Relaxed structures: P212121 BaSiO3(001) on I-42d AgAlSe2(101)

3 cells of BaSiO3(001) on 2 of AgAlSe2(101), with [1-10] along [11-1]; the film is strained by +1.9% and −4.8% in the plane and +1.8% along its normal. The learned potential PET-MAD placed the film on the substrate, for up to three pairs of terminations. DFT then relaxed up to 6 Å on each side of the interface, with the rest of the substrate held and the rest of the film rigid, and the same atoms of each slab alone.

The interface (16 Ag, 16 Al, 18 Ba, 54 O, 32 Se and 18 Si atoms), relaxed in r2SCAN+rVV10:
154
Lattice="-2.9881 6.2045 0 -8.9642 -6.2045 0 0 0 51.84" pbc="T T F"
Se -5.096 -3.287 6.665
Se -2.108 2.917 6.665
Ag -9.205 -4.767 7.261
Ag -6.217 1.438 7.261
Ag -9.298 -2.007 8.038
Ag -3.322 -2.007 8.038
Se -10.321 0.427 8.525
Se -4.345 0.427 8.525
Al -5.895 -3.825 8.809
Al -2.907 2.38 8.809
Se -7.228 -1.959 9.588
Se -4.24 4.245 9.588
Al -5.976 -0.018 10.232
Al -2.987 6.187 10.232
Se -7.478 1.778 10.688
Se -1.502 1.778 10.688
Ag -8.964 -2.43 11.533
Ag -5.976 3.775 11.533
Se -10.676 -0.519 12.188
Se -4.7 -0.519 12.188
Ag -8.964 1.392 12.842
Ag -2.988 1.392 12.842
Se -7.47 -2.797 13.688
Se -4.482 3.408 13.688
Al -5.976 -0.991 14.152
Al -2.988 5.214 14.152
Se -7.252 0.92 14.806
Se -1.276 0.92 14.806
Al -8.964 -3.373 15.461
Al -5.976 2.831 15.461
Se -10.458 -1.567 15.925
Se -4.482 -1.567 15.925
Ag -8.964 0.448 16.77
Ag -2.988 0.448 16.77
Se -7.688 -3.845 17.425
Se -4.7 2.359 17.425
Ag -5.976 -1.934 18.08
Ag -2.988 4.27 18.08
Se -7.47 0.081 18.925
Se -1.494 0.082 18.925
Al -8.964 -4.317 19.389
Al -5.976 1.887 19.389
Se -10.24 -2.406 20.044
Se -4.264 -2.406 20.044
Al -8.964 -0.495 20.699
Al -2.988 -0.495 20.699
Se -7.47 -4.894 21.162
Se -4.482 1.311 21.162
Ag -5.873 -2.959 22.118
Ag -3.007 3.336 22.086
Se -7.576 -0.951 22.599
Se -1.745 -0.944 22.654
Ag -5.921 0.998 23.38
Ag -8.611 -5.616 23.451
Se -10.198 -3.474 23.899
Se -7.443 2.932 24.35
Al -8.807 -1.58 24.541
Al -3.042 -1.358 24.644
Al -3.328 2.611 24.881
Se -4.292 0.539 25.431
Se -10.031 0.207 25.482
Se -4.222 4.387 26.087
Al -5.85 -4.029 26.202
Se -7.655 -2.511 26.32
O -8.268 2.059 27.867
O -10.719 -2.47 28.421
O -3.749 -0.258 28.555
Ba -11.422 0.215 28.637
Ba -4.077 2.413 28.71
Ba -6.188 -1.462 28.843
Si -7.578 1.844 29.344
O -8.28 -3.477 29.433
O -6.285 0.939 29.361
Si -9.58 -2.549 29.517
O -4.375 4.835 29.529
Si -2.67 -0.431 29.689
O -8.963 -1 29.784
O -7.085 3.323 29.877
O -1.973 1.062 30.029
O -8.633 1.403 30.52
O -10.286 -2.845 31.033
Si -9.189 -0.057 31.138
O -3.384 -0.78 31.17
Si -4.211 -2.201 31.403
O -10.753 0.177 31.368
Si -2.097 1.943 31.439
O -5.753 -1.849 31.619
O -3.645 2.26 31.684
Ba -7.796 -3.423 32.2
Ba -5.772 0.735 32.26
Ba -3.746 4.865 32.25
O -8.343 -0.516 32.413
O -6.465 3.212 32.567
O -1.284 1.296 32.653
O -6.902 -3.956 34.648
O -4.91 0.18 34.648
O -2.918 4.316 34.648
Ba -4.334 -2.508 34.979
Ba -9.314 -0.44 34.979
Ba -2.342 1.628 34.979
O -9.207 -2.9 35.66
O -2.235 -0.832 35.66
O -7.215 1.236 35.66
Si -7.916 -3.813 35.87
Si -5.924 0.323 35.87
Si -3.932 4.46 35.87
O -8.527 -5.32 36.254
O -6.535 -1.184 36.254
O -4.543 2.952 36.254
O -7.164 -3.427 37.308
O -5.172 0.71 37.308
O -3.179 4.846 37.308
Si -6.39 -2.002 37.7
Si -11.37 0.066 37.7
Si -4.398 2.134 37.7
O -4.852 -2.352 37.937
O -9.832 -0.284 37.937
O -2.86 1.784 37.937
Ba -9.745 -2.864 38.56
Ba -2.773 -0.796 38.56
Ba -7.753 1.272 38.56
O -9.164 -5.466 38.918
O -7.172 -1.33 38.918
O -5.18 2.806 38.918
O -10.568 -2.366 40.976
O -3.596 -0.298 40.976
O -8.576 1.77 40.976
Ba -6.179 -1.679 41.336
Ba -11.159 0.389 41.336
Ba -4.187 2.457 41.336
O -8.259 -3.353 42.097
O -6.267 0.784 42.097
O -4.275 4.92 42.097
Si -9.575 -2.447 42.222
Si -2.603 -0.379 42.222
Si -7.583 1.689 42.222
O -8.984 -0.925 42.55
O -2.012 1.143 42.55
O -6.992 3.211 42.55
O -10.352 -2.82 43.647
O -3.38 -0.752 43.647
O -8.36 1.316 43.647
Si -4.117 -2.213 44.041
Si -9.097 -0.145 44.041
Si -2.125 1.923 44.041
O -5.665 -1.88 44.26
O -10.645 0.188 44.26
O -3.673 2.256 44.26
Ba -7.76 -3.401 44.858
Ba -5.768 0.735 44.858
Ba -3.776 4.872 44.858
O -8.241 -0.841 45.174
O -1.269 1.227 45.174
O -6.249 3.295 45.174

The strained slab of P212121 BaSiO3(001) alone (18 Ba, 54 O and 18 Si atoms), relaxed in r2SCAN+rVV10:
90
Lattice="-2.9881 6.2045 0 -8.9642 -6.2045 0 0 0 30.24" pbc="T T F"
O -10.627 -2.3 6.712
O -3.655 -0.231 6.713
O -8.635 1.837 6.711
Ba -6.11 -1.679 7.051
Ba -11.09 0.389 7.051
Ba -4.118 2.457 7.051
O -8.238 -3.348 7.68
O -6.246 0.788 7.68
O -4.254 4.925 7.678
Si -9.548 -2.452 7.859
Si -2.576 -0.383 7.859
Si -7.557 1.684 7.858
O -8.901 -0.942 8.242
O -1.928 1.126 8.242
O -6.908 3.194 8.241
O -10.257 -2.835 9.337
O -3.285 -0.767 9.337
O -8.266 1.301 9.336
Si -4.094 -2.182 9.676
Si -9.074 -0.113 9.677
Si -2.102 1.955 9.677
O -5.654 -1.834 9.82
O -10.634 0.234 9.823
O -3.662 2.302 9.822
Ba -7.714 -3.383 10.559
Ba -5.723 0.753 10.559
Ba -3.731 4.89 10.559
O -8.342 -0.786 10.924
O -1.37 1.282 10.925
O -6.351 3.349 10.924
O -6.895 -3.943 12.992
O -4.903 0.193 12.992
O -2.911 4.33 12.992
Ba -4.327 -2.495 13.322
Ba -9.307 -0.427 13.322
Ba -2.335 1.641 13.322
O -9.2 -2.887 14.003
O -2.228 -0.819 14.003
O -7.208 1.249 14.003
Si -7.91 -3.799 14.213
Si -5.918 0.337 14.213
Si -3.926 4.473 14.213
O -8.521 -5.307 14.597
O -6.529 -1.171 14.597
O -4.537 2.966 14.597
O -7.157 -3.413 15.651
O -5.165 0.723 15.651
O -3.173 4.859 15.651
Si -6.383 -1.989 16.043
Si -11.363 0.079 16.043
Si -4.391 2.147 16.043
O -4.845 -2.338 16.28
O -9.825 -0.27 16.28
O -2.853 1.798 16.28
Ba -9.739 -2.85 16.903
Ba -2.766 -0.782 16.903
Ba -7.747 1.286 16.903
O -9.157 -5.453 17.261
O -7.165 -1.316 17.261
O -5.173 2.82 17.261
O -10.561 -2.352 19.319
O -3.589 -0.284 19.319
O -8.569 1.784 19.319
Ba -6.172 -1.666 19.679
Ba -11.152 0.402 19.679
Ba -4.18 2.47 19.679
O -8.252 -3.339 20.44
O -6.26 0.797 20.44
O -4.268 4.933 20.44
Si -9.569 -2.434 20.565
Si -2.597 -0.366 20.565
Si -7.577 1.703 20.565
O -8.977 -0.911 20.893
O -2.005 1.157 20.893
O -6.986 3.225 20.893
O -10.346 -2.807 21.99
O -3.373 -0.739 21.99
O -8.354 1.33 21.99
Si -4.11 -2.2 22.384
Si -9.09 -0.132 22.384
Si -2.118 1.936 22.384
O -5.658 -1.867 22.603
O -10.638 0.201 22.603
O -3.666 2.27 22.603
Ba -7.753 -3.388 23.201
Ba -5.761 0.749 23.201
Ba -3.769 4.885 23.201
O -8.234 -0.827 23.517
O -1.262 1.241 23.517
O -6.242 3.309 23.517

The interface (16 Ag, 16 Al, 18 Ba, 54 O, 32 Se and 18 Si atoms), relaxed in r2SCAN+rVV10:
154
Lattice="-2.9881 6.2045 0 -8.9642 -6.2045 0 0 0 51.84" pbc="T T F"
Se -10.371 0.529 6.697
Se -4.395 0.528 6.697
Se -7.307 -1.838 7.521
Se -4.319 4.367 7.521
Al -6.349 -3.951 7.805
Al -3.361 2.254 7.805
Al -5.948 -0.061 8.357
Al -2.96 6.144 8.357
Se -7.326 1.885 8.944
Se -1.349 1.885 8.944
Ag -8.791 -2.226 9.65
Ag -5.803 3.979 9.65
Se -10.685 -0.514 10.376
Se -4.709 -0.514 10.376
Ag -8.952 1.404 10.963
Ag -2.976 1.404 10.963
Se -7.47 -2.797 11.867
Se -4.482 3.408 11.867
Al -5.976 -0.991 12.331
Al -2.988 5.214 12.331
Se -7.252 0.92 12.985
Se -1.276 0.92 12.985
Al -8.964 -3.373 13.64
Al -5.976 2.831 13.64
Se -10.458 -1.567 14.104
Se -4.482 -1.567 14.104
Ag -8.964 0.448 14.949
Ag -2.988 0.448 14.949
Se -7.688 -3.845 15.604
Se -4.7 2.359 15.604
Ag -5.976 -1.934 16.259
Ag -2.988 4.27 16.259
Se -7.47 0.081 17.104
Se -1.494 0.082 17.104
Al -8.964 -4.317 17.568
Al -5.976 1.887 17.568
Se -10.24 -2.406 18.223
Se -4.264 -2.406 18.223
Al -8.964 -0.495 18.877
Al -2.988 -0.495 18.877
Se -7.47 -4.894 19.341
Se -4.482 1.311 19.341
Ag -5.976 -2.878 20.187
Ag -2.988 3.326 20.187
Se -7.688 -0.967 20.841
Se -1.712 -0.967 20.841
Ag -8.767 -5.449 21.58
Ag -5.828 0.79 21.581
Se -10.332 -3.357 22.177
Se -7.419 2.823 22.257
Al -2.934 -1.6 22.799
Al -8.991 -1.486 22.779
Se -4.115 0.348 23.529
Se -10.293 0.318 23.701
Al -2.757 2.298 24.008
Al -5.926 -3.908 24.06
Se -7.381 -2.032 24.445
Se -4.297 4.082 24.516
Ag -6.368 0.366 24.8
Ag -2.976 6.049 25.898
Se -1.745 1.769 26.03
Se -7.862 2.007 26.114
Ag -5.286 2.58 26.307
Ag -8.614 -3.108 26.492
O -7.238 -2.574 28.232
O -5.114 1.628 28.316
O -3.133 5.671 28.275
Ba -4.608 -1.162 28.494
Ba -9.58 0.892 28.656
Ba -2.596 2.981 28.783
O -2.531 0.469 29.343
O -9.504 -1.532 29.422
O -7.479 2.645 29.409
Si -8.202 -2.45 29.5
Si -1.2 -0.399 29.468
Si -6.179 1.726 29.506
O -6.779 0.188 29.805
O -8.795 -3.967 29.875
O -4.773 4.285 29.879
O -7.365 -2.082 30.891
O -0.432 -0.018 30.912
O -5.399 2.048 30.951
Si -6.59 -0.646 31.244
Si -8.62 -4.805 31.307
Si -4.651 3.489 31.341
O -5.037 -0.982 31.389
O -10.053 1.08 31.5
O -3.105 3.173 31.605
Ba -9.958 -1.506 32.22
Ba -3.025 0.552 32.179
Ba -7.988 2.647 32.184
O -9.391 -4.139 32.534
O -7.345 0.007 32.49
O -5.462 4.147 32.546
O -5.86 -3.006 34.607
O -10.84 -0.937 34.607
O -3.868 1.131 34.607
Ba -8.428 -4.454 34.938
Ba -6.436 -0.317 34.938
Ba -4.444 3.819 34.938
O -8.535 -1.993 35.619
O -1.563 0.075 35.619
O -6.543 2.143 35.619
Si -4.845 -3.149 35.829
Si -9.825 -1.081 35.829
Si -2.853 0.987 35.829
O -4.234 -1.642 36.212
O -9.214 0.426 36.212
O -2.242 2.495 36.212
O -5.598 -3.535 37.267
O -10.578 -1.467 37.267
O -3.606 0.601 37.267
Si -4.38 -0.823 37.658
Si -9.36 1.245 37.658
Si -2.388 3.313 37.658
O -7.91 -4.61 37.896
O -5.918 -0.474 37.896
O -3.926 3.663 37.896
Ba -7.997 -2.03 38.518
Ba -1.024 0.038 38.518
Ba -6.005 2.106 38.518
O -3.598 -1.496 38.876
O -8.578 0.572 38.876
O -1.606 2.64 38.876
O -7.174 -2.528 40.935
O -5.182 1.608 40.935
O -3.19 5.745 40.935
Ba -4.591 -1.146 41.294
Ba -9.571 0.922 41.294
Ba -2.599 2.99 41.294
O -9.483 -1.541 42.056
O -2.511 0.527 42.056
O -7.491 2.595 42.056
Si -8.166 -2.447 42.18
Si -1.194 -0.378 42.18
Si -6.174 1.69 42.18
O -8.758 -3.969 42.508
O -6.766 0.167 42.508
O -4.774 4.304 42.508
O -7.389 -2.074 43.605
O -0.417 -0.006 43.605
O -5.397 2.063 43.605
Si -8.645 -4.749 44
Si -6.653 -0.612 44
Si -4.661 3.524 44
O -5.105 -0.945 44.218
O -10.085 1.123 44.218
O -3.113 3.191 44.218
Ba -9.982 -1.493 44.817
Ba -3.01 0.575 44.817
Ba -7.99 2.643 44.817
O -9.501 -4.053 45.133
O -7.509 0.084 45.133
O -5.517 4.22 45.133
